Relaxed surfaces of Ti2VC3 (Pnma)

Miller indices refer to the conventional cell with roughly a = 6.0 Å, b = 4.3 Å, c = 9.1 Å. A slab's termination, or an adsorbate's site, needn't be the most stable one. Unless it was free, the lattice is the bulk crystal's, which may come from another functional.

A (010) slab (30 C, 20 Ti and 10 V atoms), relaxed in r2SCAN:
60
Lattice="6.0265 0 0 0 9.0401 0 0 0 23.2332" pbc="T T F"
C 2.26 2.253 7.343
C 5.273 2.267 7.343
C 2.227 5.245 7.316
C 5.304 5.24 7.347
C 2.29 8.321 7.347
C 5.24 8.315 7.316
Ti 0.758 0.77 7.418
Ti 3.771 3.75 7.418
Ti 0.752 6.778 7.418
Ti 3.765 6.782 7.418
V 3.756 0.749 7.55
V 0.743 3.771 7.55
C 0.778 0.735 9.471
C 3.747 0.739 9.471
Ti 2.272 2.267 9.527
Ti 5.285 2.253 9.527
C 0.734 3.781 9.471
C 3.791 3.785 9.471
Ti 2.261 5.28 9.515
V 5.261 5.313 9.549
C 0.756 6.785 9.465
C 3.769 6.775 9.465
V 2.247 8.247 9.549
Ti 5.274 8.28 9.515
Ti 0.764 0.747 11.617
V 3.77 0.772 11.617
C 2.262 2.26 11.617
C 5.275 2.26 11.617
V 0.757 3.748 11.617
Ti 3.778 3.773 11.617
C 2.237 5.258 11.617
C 5.293 5.262 11.617
Ti 0.745 6.787 11.617
Ti 3.758 6.773 11.617
C 2.28 8.298 11.617
C 5.25 8.302 11.617
Ti 2.272 2.267 13.706
Ti 5.285 2.253 13.706
Ti 2.261 5.28 13.718
V 5.261 5.313 13.684
V 2.247 8.247 13.684
Ti 5.274 8.28 13.718
C 0.778 0.735 13.762
C 3.747 0.739 13.762
C 0.734 3.781 13.762
C 3.791 3.785 13.762
C 0.756 6.785 13.769
C 3.769 6.775 13.769
V 3.756 0.749 15.683
V 0.743 3.771 15.683
Ti 0.758 0.77 15.815
Ti 3.771 3.75 15.815
Ti 0.752 6.778 15.815
Ti 3.765 6.782 15.815
C 2.26 2.253 15.89
C 5.273 2.267 15.89
C 2.227 5.245 15.917
C 5.304 5.24 15.886
C 2.29 8.321 15.886
C 5.24 8.315 15.917

A (010) slab with CTi2V beyond the crystal's formula (58 C, 40 Ti and 20 V atoms), relaxed in r2SCAN:
118
Lattice="9.0401 0 0 0 12.053 0 0 0 23.2332" pbc="T T F"
C 5.219 0.735 7.333
C 2.21 0.83 7.304
C 8.299 0.784 7.327
C 8.373 3.716 7.29
C 5.187 3.825 7.279
C 2.321 6.705 7.303
C 5.269 6.764 7.348
C 8.345 6.799 7.312
C 2.257 9.796 7.334
C 5.239 9.83 7.314
C 8.325 9.765 7.337
Ti 3.811 2.18 7.413
Ti 6.76 2.268 7.421
Ti 0.712 5.341 7.409
Ti 6.808 5.269 7.422
Ti 3.755 8.316 7.42
Ti 6.797 8.303 7.429
Ti 0.766 11.266 7.421
Ti 6.763 11.289 7.427
V 0.608 2.121 7.544
V 3.922 5.435 7.554
V 0.745 8.328 7.553
V 3.774 11.273 7.552
Ti 8.259 0.742 9.54
Ti 2.239 0.751 9.514
C 3.775 2.24 9.465
C 0.719 2.263 9.475
C 6.761 2.257 9.471
Ti 5.273 3.773 9.506
V 8.26 3.767 9.546
C 0.745 5.244 9.461
C 3.798 5.306 9.482
C 6.797 5.27 9.471
Ti 2.262 6.761 9.515
Ti 8.286 6.78 9.526
C 0.743 8.309 9.474
C 3.788 8.269 9.479
C 6.784 8.289 9.467
Ti 2.268 9.783 9.53
Ti 5.279 9.792 9.525
C 0.729 11.265 9.48
C 3.775 11.316 9.471
C 6.776 11.291 9.465
V 5.295 0.784 9.562
Ti 2.262 3.753 9.557
V 5.324 6.786 9.58
V 8.261 9.807 9.558
C 5.252 0.74 11.617
C 2.247 0.757 11.617
C 8.293 0.776 11.617
V 0.748 2.232 11.617
Ti 3.767 2.245 11.617
Ti 6.761 2.274 11.617
C 8.302 3.74 11.617
C 2.26 3.761 11.617
C 5.249 3.796 11.617
Ti 0.749 5.267 11.617
V 3.767 5.284 11.617
Ti 6.799 5.275 11.617
C 2.265 6.77 11.617
C 5.272 6.758 11.617
C 8.312 6.798 11.617
V 0.78 8.288 11.617
Ti 3.771 8.281 11.617
Ti 6.78 8.296 11.617
C 2.263 9.792 11.617
C 5.255 9.819 11.617
C 8.3 9.775 11.617
Ti 0.748 11.285 11.617
V 3.738 11.288 11.617
Ti 6.778 11.309 11.617
Ti 8.259 0.742 13.693
Ti 2.239 0.751 13.719
V 5.295 0.784 13.672
Ti 2.262 3.753 13.676
Ti 5.273 3.773 13.727
V 8.26 3.767 13.687
Ti 2.262 6.761 13.718
V 5.324 6.786 13.654
Ti 8.286 6.78 13.707
Ti 2.268 9.783 13.703
Ti 5.279 9.792 13.708
V 8.261 9.807 13.675
C 3.775 2.24 13.768
C 0.719 2.263 13.758
C 6.761 2.257 13.763
C 0.745 5.244 13.772
C 3.798 5.306 13.751
C 6.797 5.27 13.762
C 0.743 8.309 13.759
C 3.788 8.269 13.754
C 6.784 8.289 13.766
C 0.729 11.265 13.754
C 3.775 11.316 13.762
C 6.776 11.291 13.768
V 0.608 2.121 15.689
V 3.922 5.435 15.679
V 0.745 8.328 15.68
V 3.774 11.273 15.681
Ti 3.811 2.18 15.82
Ti 6.76 2.268 15.812
Ti 0.712 5.341 15.824
Ti 6.808 5.269 15.811
Ti 3.755 8.316 15.813
Ti 6.797 8.303 15.804
Ti 0.766 11.266 15.812
Ti 6.763 11.289 15.806
C 5.219 0.735 15.9
C 2.21 0.83 15.929
C 8.299 0.784 15.906
C 8.373 3.716 15.943
C 2.321 6.705 15.93
C 5.269 6.764 15.885
C 8.345 6.799 15.922
C 2.257 9.796 15.899
C 5.239 9.83 15.919
C 8.325 9.765 15.896
C 5.187 3.825 15.954

A (010) slab with CTi2V beyond the crystal's formula (58 C, 40 Ti and 20 V atoms), relaxed in r2SCAN:
118
Lattice="9.0401 0 0 0 12.053 0 0 0 23.2332" pbc="T T F"
C 2.273 0.744 7.329
C 8.32 0.793 7.304
C 8.316 3.736 7.345
C 2.25 3.768 7.332
C 5.24 3.798 7.298
C 2.269 6.767 7.327
C 8.305 6.828 7.319
C 2.253 9.792 7.334
C 5.252 9.819 7.311
C 5.243 0.721 7.35
Ti 3.753 2.251 7.411
Ti 6.783 2.26 7.422
Ti 0.766 5.274 7.405
Ti 6.764 5.288 7.429
C 5.251 6.763 7.365
Ti 3.761 8.274 7.422
Ti 6.774 8.285 7.372
C 8.312 9.754 7.373
Ti 0.787 11.307 7.396
Ti 6.789 11.284 7.431
V 0.743 2.278 7.543
V 3.747 5.267 7.526
V 3.775 11.309 7.54
V 0.716 8.308 7.557
Ti 2.26 0.748 9.53
V 5.295 0.764 9.532
Ti 8.285 0.768 9.509
C 3.784 2.233 9.47
C 0.737 2.285 9.47
C 6.774 2.258 9.492
Ti 5.273 3.749 9.509
Ti 2.268 3.759 9.525
V 8.26 3.773 9.541
C 0.718 5.27 9.47
C 3.777 5.29 9.48
C 6.771 5.291 9.466
V 5.184 6.674 9.539
Ti 8.311 6.739 9.511
Ti 2.246 6.773 9.528
C 0.718 8.317 9.478
C 3.807 8.251 9.468
Ti 2.278 9.782 9.527
Ti 5.251 9.826 9.511
V 8.376 9.908 9.546
C 0.74 11.278 9.474
C 3.8 11.305 9.482
C 6.802 11.272 9.464
C 5.268 0.737 11.636
C 2.262 0.754 11.612
C 8.298 0.789 11.626
Ti 3.78 2.243 11.622
V 0.746 2.269 11.623
Ti 6.773 2.265 11.561
C 8.297 3.745 11.634
C 2.261 3.762 11.613
C 5.264 3.781 11.625
Ti 0.758 5.271 11.605
V 3.763 5.268 11.629
Ti 6.792 5.279 11.618
C 2.262 6.781 11.621
C 5.268 6.763 11.597
C 8.298 6.815 11.607
V 0.746 8.295 11.61
Ti 3.78 8.27 11.611
C 2.261 9.788 11.62
C 5.264 9.808 11.609
C 8.297 9.772 11.599
Ti 0.758 11.297 11.628
V 3.763 11.294 11.604
Ti 6.792 11.305 11.615
Ti 6.773 8.291 11.672
V 5.184 0.648 13.694
Ti 2.246 0.747 13.706
Ti 8.311 0.712 13.722
Ti 2.278 3.756 13.706
Ti 5.251 3.799 13.722
V 8.376 3.882 13.687
Ti 2.26 6.774 13.703
V 5.295 6.791 13.701
Ti 8.285 6.795 13.724
C 6.774 8.285 13.741
Ti 2.268 9.786 13.708
Ti 5.273 9.776 13.725
V 8.26 9.799 13.692
C 3.807 2.225 13.766
C 0.718 2.29 13.755
C 6.802 5.245 13.769
C 0.74 5.252 13.759
C 3.8 5.278 13.751
C 0.737 8.312 13.763
C 3.784 8.26 13.764
C 0.718 11.297 13.763
C 3.777 11.316 13.753
C 6.771 11.318 13.768
V 0.716 2.282 15.676
V 3.775 5.283 15.693
V 0.743 8.305 15.69
V 3.747 11.294 15.707
Ti 3.761 2.248 15.811
Ti 0.787 5.28 15.838
Ti 6.789 5.258 15.802
Ti 3.753 8.277 15.822
Ti 6.783 8.287 15.811
Ti 0.766 11.3 15.828
Ti 6.764 11.315 15.804
C 2.269 0.741 15.906
C 5.251 0.736 15.868
C 8.305 0.801 15.914
Ti 6.774 2.258 15.861
C 8.312 3.728 15.86
C 2.253 3.765 15.899
C 5.252 3.793 15.922
C 5.243 6.747 15.883
C 2.273 6.771 15.904
C 8.32 6.82 15.929
C 2.25 9.794 15.901
C 5.24 9.825 15.935
C 8.316 9.762 15.889
